Relaxed structures: amorphous Hf52Y29Lu10Al9 oxide

A learned potential made each cell by melting and quenching, and DFT then relaxed it at 0 K.

A cell of the glass, with its volume free (Al3Hf19Lu4O65Y11), relaxed in r2SCAN+rVV10:
102
Lattice="10.8912 0 0 0 10.8912 0 0 0 10.8912" pbc="T T T"
O 6.458 2.046 0.043
O 1.29 0.182 0.076
Y 1.789 2.259 0.094
O 1.566 5.834 0.086
O 8.85 10.507 0.158
O 10.29 2.779 0.315
O 5.011 7.646 0.371
Hf 5.068 3.497 0.541
O 3.931 1.749 0.613
Hf 6.612 6.328 0.585
O 10.471 8.128 0.57
O 7.978 7.723 1.114
O 5.611 10.52 1.052
O 6.827 4.351 1.198
Y 3.618 9.137 1.271
O 3.799 5.355 1.374
O 10.065 5.092 1.459
Lu 10.576 10.301 1.459
O 1.469 3.562 1.947
Hf 1.832 5.499 2.131
Y 7.023 9.392 2.338
Hf 10.315 3.087 2.41
Y 4.848 1.077 2.506
O 2.643 7.512 2.511
O 6.301 6.294 2.589
Y 9.575 6.94 2.608
O 0.191 1.231 2.704
O 5 3.284 2.671
O 8.366 2.775 2.899
O 8.826 10.524 3.053
Hf 6.865 4.262 3.213
O 5.098 8.594 3.2
O 10.784 8.896 3.17
Hf 4.44 6.675 3.325
O 3.274 10.807 3.406
O 6.219 0.032 3.741
O 0.579 6.124 3.697
O 2.95 5.24 3.924
O 8.196 8.095 3.986
O 8.332 5.347 4.154
O 10.568 3.774 4.328
Al 9.409 9.336 4.323
Lu 1.57 0.967 4.352
Lu 7.939 1.156 4.421
Y 1.539 8.132 4.487
O 5.507 5.457 4.692
O 2.261 2.895 4.846
O 6.493 2.922 4.797
Lu 4.293 3.673 4.863
O 3.761 7.637 5.145
Hf 1.344 4.667 5.202
Y 4.786 9.771 5.155
Y 7.08 6.854 5.537
O 10.447 8.474 5.639
O 1.647 10.051 5.628
O 8.978 10.487 5.694
Hf 9.088 4.353 5.771
O 6.5 0.562 6.14
O 0.338 1.24 6.114
O 8.724 2.428 6.293
O 6.479 8.844 6.274
O 1.419 6.657 6.351
O 4.516 2.3 6.492
O 8.978 6.275 6.625
O 3.125 4.65 6.733
O 0.008 4.324 6.766
Hf 10.749 10.253 6.793
Hf 6.535 2.452 6.938
O 7.272 4.472 6.857
Hf 3.454 6.772 7.017
Hf 10.547 7.278 7.32
Hf 7.505 10.184 7.318
O 5.487 6.518 7.446
Hf 10.653 2.391 7.626
O 3.817 8.758 7.623
O 9.06 8.855 7.857
Hf 3.508 3.011 8.118
O 0.722 8.93 8.124
O 9.965 0.612 8.35
O 7.079 1.158 8.527
O 5.548 3.488 8.496
O 1.511 2.512 8.616
Hf 6.607 5.275 8.585
O 3.862 1.129 8.857
O 9.415 3.382 8.922
O 3.383 6.649 9.05
O 6.512 9.72 9.108
Y 2.298 10.128 9.134
Hf 5.069 8.17 9.202
O 10.582 6.545 9.297
O 6.898 7.226 9.463
Hf 5.448 0.507 9.996
Y 8.602 1.585 10.133
O 3.307 3.838 10.072
O 8.092 5.28 10.136
Y 8.705 8.555 10.06
O 4.176 9.791 10.083
O 5.305 5.268 10.22
Hf 9.939 4.754 10.321
Al 3.402 5.612 10.466
Al 0.844 7.401 10.48
O 2.134 8.512 10.623

A cell of the glass, with its volume free (Al3Hf19Lu3O62Y10), relaxed in r2SCAN+rVV10:
97
Lattice="10.5661 0 0 0 10.5661 0 0 0 10.5661" pbc="T T T"
O 2.241 10.463 0.099
O 4.886 10.49 0.125
Hf 1.039 1.635 0.292
O 4.428 8.002 0.305
Hf 6.37 8.915 0.274
O 8.336 4.819 0.489
Hf 0.936 6.937 0.51
O 7.709 0.051 0.636
Lu 5.103 2.187 0.714
O 9.745 2.631 0.685
O 6.033 5.431 1.494
O 10.45 0.368 1.603
Y 3.72 5.357 1.582
Hf 3.408 9.603 1.611
Hf 8.365 1.609 1.753
Hf 7.921 6.22 1.917
O 1.983 8.123 1.867
O 7.367 8.169 1.872
Y 9.269 9.15 1.89
O 9.925 7.021 1.999
O 6.781 2.657 2.127
O 1.625 2.209 2.238
O 4.13 3.363 2.333
O 1.449 5.619 2.279
O 4.504 0.824 2.438
O 4.984 8.891 2.778
O 7.713 0.069 3.369
O 9.542 2.022 3.376
O 8.808 5.003 3.423
O 2.442 10.438 3.421
Hf 0.571 0.626 3.557
Hf 3.239 2.044 3.642
Y 5.972 4.104 3.601
Y 0.199 3.869 3.745
O 4.19 5.696 3.719
O 6.757 6.405 3.734
Hf 1.156 7.165 3.666
Hf 5.728 0.042 3.845
O 10.524 9.17 3.775
Hf 5.046 7.4 4.266
O 6.281 1.922 4.622
O 2.881 7.754 4.623
O 1.492 2.204 4.738
O 4.177 3.387 4.938
O 1.328 5.451 4.989
O 10.126 7.12 5.028
Hf 8.332 6.081 5.114
O 4.111 0.88 5.218
Y 8.353 1.438 5.215
O 5.285 9.235 5.302
O 10.379 0.386 5.554
O 7.809 7.947 5.618
O 9.572 3.171 5.724
O 6.943 4.635 5.798
Lu 3.264 5.11 5.814
Hf 9.626 9.018 5.833
Y 2.944 9.616 5.891
O 5.202 6.617 6.195
Hf 5.251 2.29 6.396
O 0.98 8.654 6.629
O 8.098 10.305 6.686
O 9.272 5.428 6.79
Y 0.622 2.075 7.01
O 7.223 2.366 6.982
Al 8.35 3.863 6.993
Lu 0.523 6.46 7.036
Y 6.417 8.746 7.109
O 2.08 3.601 7.233
Al 5.924 5.33 7.266
O 4.693 4.011 7.44
O 2.184 0.351 7.619
O 2.64 6.048 7.732
O 9.467 8.075 7.832
O 5.223 0.947 7.923
O 4.067 8.95 7.955
O 9.335 2.966 8.251
O 7.367 4.817 8.261
Y 7.642 1.064 8.774
O 5.354 6.225 8.791
Y 0.565 9.524 8.756
Hf 3.674 0.274 8.997
Hf 2.912 4.097 9.007
O 6.965 9.445 9.041
Hf 3.635 7.293 9.057
O 10.543 0.948 9.208
Al 9.011 7.371 9.39
O 10.276 6.026 9.483
O 1.833 8.04 9.579
O 3.173 2.108 9.752
Hf 9.713 4.039 9.831
O 1.12 3.571 9.927
O 6.831 2.717 10.015
Hf 6.469 4.854 10.075
O 7.481 7.05 10.203
O 4.557 4.155 10.333
O 2.561 5.782 10.31
O 9.988 8.451 10.432

A cell of the glass, with its volume free (Al4Hf18Lu4O63Y10), relaxed in r2SCAN+rVV10:
99
Lattice="10.7646 0 0 0 10.7646 0 0 0 10.7646" pbc="T T T"
Hf 3.651 3.289 0.04
O 0.068 2.317 0.147
Hf 8.103 5.687 0.079
Lu 5.225 10.643 0.234
O 9.817 10.39 0.355
O 2.01 4.7 0.573
O 6.239 6.888 0.557
Lu 1.38 0.614 0.776
O 9.846 4.677 0.828
O 7.119 9.293 0.907
O 2.868 2.052 1.448
Hf 8.228 0.169 1.496
O 3.64 6.712 1.532
Y 10.323 8.209 1.477
Al 5.341 5.781 1.64
O 6.982 4.724 1.664
O 8.37 2.131 1.839
O 4.352 4.277 1.859
O 4.218 9.528 1.871
Hf 10.121 3.064 2.044
O 1.21 9.609 2.03
O 6.228 0.631 2.119
O 8.415 7.051 2.101
Al 6.846 7.944 2.088
Y 6.144 2.793 2.408
O 1.316 6.958 2.404
Hf 2.457 5.302 2.544
O 0.507 1.469 2.667
Hf 2.715 8.494 2.722
O 9.153 9.838 2.968
O 0.993 4.005 3.119
O 5.893 6.605 3.17
Y 7.994 5.44 3.64
Lu 4.954 10.537 3.639
Y 2.479 2.239 3.682
O 6.607 8.931 3.685
O 9.307 3.607 3.836
O 4.614 1.999 3.944
O 2.642 10.709 3.906
Y 0.232 10.575 4.032
O 3.22 4.956 4.358
O 10 6.187 4.366
O 3.995 8.476 4.489
O 6.774 3.212 4.561
O 1.425 8.505 4.587
O 9.298 0.979 5.013
Hf 0.076 4.336 5.031
Lu 8.044 9.927 5.024
Hf 5.746 7.391 5.144
O 7.275 6.214 5.535
O 1.21 2.78 5.617
Hf 0.038 7.383 5.671
O 9.958 9.268 5.717
Hf 2.743 9.618 5.735
O 4.257 0.242 5.844
O 6.711 0.752 5.793
Hf 8.248 2.433 5.788
Hf 5.256 2.268 5.918
O 1.212 0.171 6.21
O 1.126 5.732 6.192
O 9.344 4.043 6.321
O 6.546 8.854 6.345
Y 3.16 5.093 6.483
O 3.5 2.924 6.692
O 4.722 6.574 6.765
O 6.483 3.475 7.103
O 9.593 7.041 7.242
Al 0.032 9.947 7.234
Hf 5.474 10.248 7.34
Hf 1.713 1.98 7.489
Y 8.037 5.332 7.516
O 1.092 8.476 7.473
O 3.657 9.293 7.549
O 8.303 1.867 7.823
O 5.312 1.327 8.036
O 0.118 2.825 8.242
O 9.357 9.918 8.231
O 1.009 0.237 8.629
Hf 10.703 7.066 8.917
Hf 6.731 2.42 9.007
O 7.367 6.838 8.979
Y 5.246 7.016 8.993
O 9.752 5.239 9.135
O 1.535 5.832 9.196
Hf 2.346 9.267 9.179
O 5.799 9.363 9.165
Y 9.685 1.078 9.309
O 2.394 2.925 9.261
O 7.373 4.214 9.631
Y 7.96 8.97 9.587
O 3.391 7.714 9.845
Hf 0.481 4.065 9.864
O 4.238 5.165 9.926
O 7.542 0.76 10.164
O 0.877 8.39 10.218
O 3.118 10.653 10.333
O 9.331 7.414 10.432
Al 2.838 6.16 10.486
O 5.347 2.24 10.675

A cell of the glass, with its volume free (Al3Hf19Lu4O65Y11), relaxed in r2SCAN+rVV10:
102
Lattice="11.0607 0 0 0 11.0607 0 0 0 11.0607" pbc="T T T"
Hf 4.759 3.909 0.216
O 2.899 4.54 0.2
O 3.128 7.977 0.381
O 6.869 0.596 0.501
O 4.403 10.373 0.475
Hf 7.314 5.898 0.797
O 4.517 2.01 0.962
O 0.7 2.494 0.988
O 6.909 7.935 0.957
O 9.375 5.863 1.175
O 1.692 10.766 1.163
O 9.921 0.572 1.289
O 9.34 8.787 1.267
O 5.31 5.522 1.385
Hf 2.09 6.544 1.374
O 0.621 7.865 1.374
Lu 2.597 1.573 1.918
Y 5.572 0.222 2.216
Y 0.103 9.684 2.39
Hf 10.592 2.064 2.569
O 0.847 5.435 2.561
O 8.907 3.17 2.676
Hf 8.12 8.088 2.773
O 7.405 6.171 2.923
O 3.047 3.352 2.997
O 6.783 9.644 2.995
O 3.256 6.399 3.188
Y 9.8 5.34 3.293
O 5.842 3.661 3.363
Hf 5.176 5.559 3.456
O 9.918 7.509 3.53
O 3.786 0.711 3.568
O 0.811 0.96 3.669
O 6.83 1.078 3.818
O 9.56 10.283 3.918
O 0.076 3.523 4.024
Hf 1.93 4.598 4.029
Hf 7.536 2.93 4.136
O 1.34 9.002 4.401
Hf 7.717 10.465 4.578
Y 4.353 2.581 4.748
O 5.664 6.792 4.903
O 7.928 8.403 4.95
O 8.195 4.719 5.046
Y 2.414 10.753 5.029
O 3.908 4.81 5.062
Y 3.191 7.477 5.295
Y 10.361 8.656 5.419
O 2.135 3.186 5.63
O 8.918 2.119 5.682
O 1.472 5.812 5.739
Y 0.199 2.233 5.887
O 6.365 2.905 5.858
O 3.888 9.436 5.899
Hf 7.454 6.668 5.971
O 9.503 6.769 6.205
O 7.013 10.519 6.394
Al 8.57 3.799 6.598
O 1.602 0.666 6.821
O 4.092 1.976 6.942
O 10.331 4.059 6.924
O 9.947 10.389 6.894
Hf 2.909 4.519 7.027
Hf 11.008 6.023 7.28
O 3.598 6.688 7.281
O 6.296 7.488 7.435
O 0.459 8.08 7.372
O 7.763 5.204 7.548
Y 8.305 0.706 7.589
Y 5.368 9.619 7.582
O 4.857 4.581 7.702
Hf 5.814 2.777 7.774
Al 2.705 1.441 7.989
O 7.947 2.869 8.109
Al 5.165 6.286 8.072
O 1.658 5.438 8.332
O 6.172 0.842 8.366
O 2.09 3.026 8.43
Hf 10.876 9.699 8.588
O 3.796 8.984 9.093
O 10.278 5.716 9.171
O 3.428 0.534 9.344
Lu 2.58 7.198 9.263
Hf 8.547 4.582 9.375
O 9.3 0.214 9.498
O 0.862 0.224 9.59
O 5.073 2.764 9.673
O 9.592 8.663 9.651
O 6.316 9.765 9.682
O 4.8 6.396 9.77
O 1.169 8.755 9.811
O 10.075 3.132 9.977
Lu 1.043 4.173 10.027
O 8.149 6.446 10.143
Hf 5.356 0.737 10.242
Hf 2.533 10.083 10.51
Hf 10.587 1.302 10.61
O 1.033 6.187 10.731
O 7.025 4.195 10.777
Lu 5.159 8.29 10.797
Hf 10.274 7.201 10.944
Y 8.127 9.93 10.907

A cell of the glass, with its volume free (Al3Hf19Lu3O62Y10), relaxed in r2SCAN+rVV10:
97
Lattice="10.755 0 0 0 10.755 0 0 0 10.755" pbc="T T T"
Lu 3.98 9.647 0.042
O 6.18 3.695 0.211
Hf 2.698 1.736 0.33
Y 6.72 7.435 0.283
O 1.653 10.492 0.347
Lu 1.9 7.001 0.484
Al 9.883 6.637 0.748
Hf 10.282 10.114 0.73
O 9.314 1.099 0.831
Hf 7.463 2.094 0.777
Y 10.452 3.147 0.982
Hf 4.72 4.744 1.354
O 8.328 6.439 1.407
O 4.004 0.461 1.521
O 3.389 3.25 1.526
O 5.594 9.003 1.465
O 2.997 8.525 1.646
O 8.738 9.106 1.561
O 3.21 6.004 1.925
O 1.442 1.645 1.965
O 8.462 3.423 1.97
O 0.3 6.862 2.047
O 5.785 6.388 2.11
Al 5.447 10.53 2.362
O 6.491 1.208 2.473
O 0.837 4.177 2.597
O 0.214 9.865 2.674
Y 2.296 10.307 2.717
O 5.76 3.989 2.914
Hf 4.328 7.537 2.932
Lu 7.695 5.228 3.031
Hf 9.38 8.632 3.348
Hf 2.303 2.889 3.358
Hf 0.998 5.875 3.689
O 4.694 9.607 3.771
O 3.909 1.726 4.04
O 9.637 5.308 4.042
Hf 5.836 2.404 4.109
O 2.543 7.351 4.084
O 2.735 4.649 4.283
O 7.907 7.491 4.253
O 0.861 2.173 4.619
O 0.137 7.823 4.604
O 9.117 10.161 4.587
O 4.917 6.651 4.802
O 7.67 3.298 4.909
O 2.342 10.121 5.01
O 6.291 0.701 5.169
Y 9.95 3.424 5.286
Y 0.327 0.268 5.486
Hf 4.422 10.473 5.735
O 5.271 3.762 5.751
Hf 3.857 5.187 5.82
O 0.589 5.381 5.768
Y 9.476 6.706 5.842
Hf 1.966 8.248 5.79
Y 6.451 7.472 6.124
Hf 7.874 10.626 6.098
O 9.373 1.397 6.257
Al 6.924 4.069 6.311
O 7.646 5.649 6.351
O 8.371 8.586 6.713
O 4.081 1.258 6.841
O 6.039 9.661 6.846
O 2.569 6.578 6.904
O 2.57 3.946 7.049
O 3.56 8.905 6.956
O 0.557 9.037 7.045
O 1.198 1.114 7.474
O 5.064 5.867 7.534
O 10.245 3.773 7.642
Hf 1.099 5.2 7.752
Hf 2.899 2.211 8.03
O 7.151 3.634 7.988
O 8.024 0.339 8.059
O 10.081 6.351 8.054
Y 9.866 1.636 8.49
Hf 3.78 7.124 8.611
Y 9.576 8.501 8.572
Y 1.65 10.102 8.768
Hf 8.894 4.762 8.995
Hf 6.549 10.125 8.967
Hf 5.677 4.465 9.148
O 4.082 3.247 9.311
O 2.204 5.884 9.318
O 5.209 8.534 9.338
O 3.388 0.613 9.423
O 10.348 10.411 9.388
O 7.348 5.873 9.462
O 2.618 8.369 9.686
O 7.809 8.866 9.725
O 1.252 2.492 9.902
O 8.803 2.974 9.972
O 4.75 5.993 10.271
O 6.346 0.642 10.443
O 10.215 5.168 10.556
O 10.579 8.001 10.572

A cell of the glass, with its volume free (Al3Hf19Lu4O65Y11), relaxed in r2SCAN+rVV10:
102
Lattice="10.8975 0 0 0 10.8975 0 0 0 10.8975" pbc="T T T"
O 1.67 2.856 0.222
Hf 8.686 7.5 0.673
O 7.535 10.412 0.747
Hf 7.905 1.527 0.868
O 7.001 6.122 1.004
O 4.36 6.526 0.98
O 7.507 3.56 1.072
O 4.146 2.75 1.167
O 9.923 9.104 1.282
Lu 2.531 1.248 1.533
Hf 0.474 4.066 1.709
O 1.665 5.579 1.655
O 9.877 6.244 1.674
O 2.494 9.727 1.668
Y 0.942 7.807 2.08
O 9.452 1.11 2.216
O 6.439 1.177 2.343
O 5.081 8.969 2.348
O 7.615 7.98 2.45
Lu 8.347 4.948 2.637
Al 9.866 10.327 2.629
Y 5.602 3.216 2.658
Hf 5.54 6.905 2.717
Hf 6.654 10.117 2.702
O 1.4 2.646 2.794
O 0.468 9.83 3.328
O 10.167 4.078 3.399
O 6.372 5.204 3.489
O 3.236 1.021 3.561
O 4.005 6.269 3.68
Lu 3.405 9.813 3.665
O 8.478 9.985 3.734
O 2.142 8.018 4.047
O 7.567 3.076 4.058
O 10.302 7.593 4.343
Hf 8.287 7.961 4.388
Hf 2.515 2.82 4.464
O 4.505 3.217 4.467
Y 9.555 2.144 4.645
O 6.225 7.879 4.56
O 5.514 10.464 4.588
O 8.429 5.95 4.672
O 1.78 4.757 5.067
Hf 0.701 9.001 5.204
Hf 2.987 6.487 5.305
Y 10.52 5.523 5.406
O 10.619 0.054 5.504
Hf 7.267 4.467 5.537
O 0.79 2.392 5.66
Y 5.214 1.493 5.779
O 2.266 10.219 5.752
O 9.047 3.865 6.116
O 8.178 1.148 6.237
Hf 5.791 9.104 6.18
O 3.132 1.992 6.296
O 7.915 8.839 6.257
O 1.273 7.083 6.362
O 4.029 8.054 6.38
O 3.76 5.175 6.636
Hf 1.373 0.813 6.773
Hf 9.211 10.447 6.866
O 6.133 3.232 7.036
O 10.504 8.837 7.02
O 6.775 5.877 7.058
O 5.499 10.841 7.362
Y 2.077 3.83 7.51
O 9.871 6.226 7.541
Hf 5.202 4.921 7.923
O 10.625 0.458 8.143
O 5.888 8.322 8.094
O 10.877 3.261 8.239
Y 8.09 7.498 8.196
Al 3.966 8.164 8.218
Y 7.859 2.001 8.286
Hf 0.64 7.576 8.303
O 2.049 1.735 8.548
O 2.285 8.83 8.492
O 8.145 10.354 8.62
O 3.606 4.029 9.036
O 1.127 5.649 8.971
O 4.094 6.546 8.954
Hf 9.996 4.829 9.071
O 8.194 3.854 9.171
O 9.977 8.119 9.571
Y 6.108 10.208 9.608
Hf 0.424 1.996 9.8
O 5.943 5.091 9.827
O 6.478 1.563 9.997
Y 4.298 2.252 10.025
O 8.613 6.061 10.045
O 4.398 8.778 10.013
Y 9.778 10.203 10.179
O 9.294 1.479 10.254
O 7.191 8.225 10.266
Hf 5.531 7.034 10.411
O 0.944 0.103 10.642
O 3.791 0.304 10.638
Al 7.481 4.736 10.583
Lu 2.639 5.696 10.626
Hf 2.546 9.586 10.57
O 1.691 7.706 10.833
O 10.353 3.925 10.872
